Relaxed structures from a DFT study of the aqueous cleavage of the Si-N bond of Si(CH2SiH3)(OH)2-NHSiH3 (a cluster model of SiCN) by HF2⁻; 3 further explicit waters

They can include metastable forms and fragments. Learned potentials proposed many of the starting structures.

The reactants' complex (1 C, 2 F, 18 H, 1 N, 5 O and 3 Si atoms, charge -1, singlet), relaxed in B3LYP-D4 in a continuum of water:
30
pbc="F F F"
O -0.934 1.446 -1.379
Si -0.089 0.071 -1.039
O 1.545 0.344 -0.977
C -0.385 -1.119 -2.426
Si -2.14 -1.72 -2.668
N -0.597 -0.493 0.506
Si -2.073 -0.192 1.345
F 1.441 -1.715 2.343
F 1.924 0.366 3.151
O -0.36 3.295 0.551
O 2.026 2.023 1.114
O 2.861 -1.975 0.016
H -0.815 2.179 -0.723
H 1.833 0.964 -0.258
H 0.248 -2.007 -2.252
H -0.041 -0.661 -3.37
H -2.624 -2.452 -1.469
H -2.225 -2.646 -3.829
H -3.072 -0.59 -2.921
H 0.099 -1.019 1.045
H -3.196 -0.1 0.379
H -2.066 1.075 2.13
H -2.333 -1.303 2.296
H 1.683 -0.681 2.758
H 0.502 2.914 0.845
H -0.957 3.17 1.305
H 2.841 2.543 1.176
H 2.015 1.434 1.915
H 2.497 -1.189 -0.442
H 2.394 -1.961 0.878

The products' complex (1 C, 2 F, 18 H, 1 N, 5 O and 3 Si atoms, charge -1, singlet), relaxed in B3LYP-D4 in a continuum of water:
30
pbc="F F F"
O -0.307 0.464 1.749
Si 1.219 0.201 1.24
O 1.347 0.213 -0.383
C 1.9 -1.346 1.955
Si 1.19 -2.983 1.37
N -1.169 -1.302 -1.513
Si -2.637 -1.342 -0.589
F 0.428 2.32 -1.496
F 2.117 1.458 1.784
O -1.436 2.456 0.343
O 2.098 3.842 -0.082
O -1.127 1.001 -3.257
H -0.813 1.191 1.287
H 1.016 1.027 -0.878
H 1.779 -1.297 3.052
H 2.987 -1.363 1.757
H 1.401 -3.16 -0.089
H -0.266 -3.06 1.647
H 1.86 -4.105 2.077
H 1.478 3.323 -0.65
H -2.556 -2.069 0.707
H -3.059 0.049 -0.302
H -3.66 -2.01 -1.43
H -0.33 -0.909 -1.078
H -2.276 2.161 -0.041
H -0.792 2.463 -0.415
H -0.912 -2.165 -1.994
H 2.287 3.241 0.656
H -1.217 0.156 -2.755
H -0.553 1.545 -2.67

An intermediate (1 C, 2 F, 18 H, 1 N, 5 O and 3 Si atoms, charge -1, singlet), relaxed in B3LYP-D4 in a continuum of water:
30
pbc="F F F"
O 0.305 -1.831 0.594
Si -0.816 -1.207 -0.494
O -2.194 -0.419 0.066
C -0.36 -1.207 -2.31
Si 1.234 -2.117 -2.675
N 0.088 0.567 -0.183
Si -0.765 2.044 -0.747
F 0.524 1.267 2.522
F -1.645 -2.715 -0.582
O -1.977 0.472 2.79
O 2.266 -0.696 2.26
O 1.223 3.731 2.1
H 0.187 -2.776 0.766
H -2.994 -0.964 0.04
H -1.16 -1.707 -2.881
H -0.255 -0.191 -2.723
H 1.179 -3.522 -2.193
H 2.388 -1.45 -2.015
H 1.509 -2.149 -4.137
H 0.262 0.696 0.837
H 0.261 3.07 -1.044
H -1.521 1.736 -1.977
H -1.653 2.507 0.333
H 1.027 0.518 -0.595
H -1.039 0.79 2.752
H -2.147 0.168 1.877
H 1.699 -1.2 1.64
H 1.692 0.086 2.456
H 0.964 2.78 2.253
H 1.72 3.72 1.27
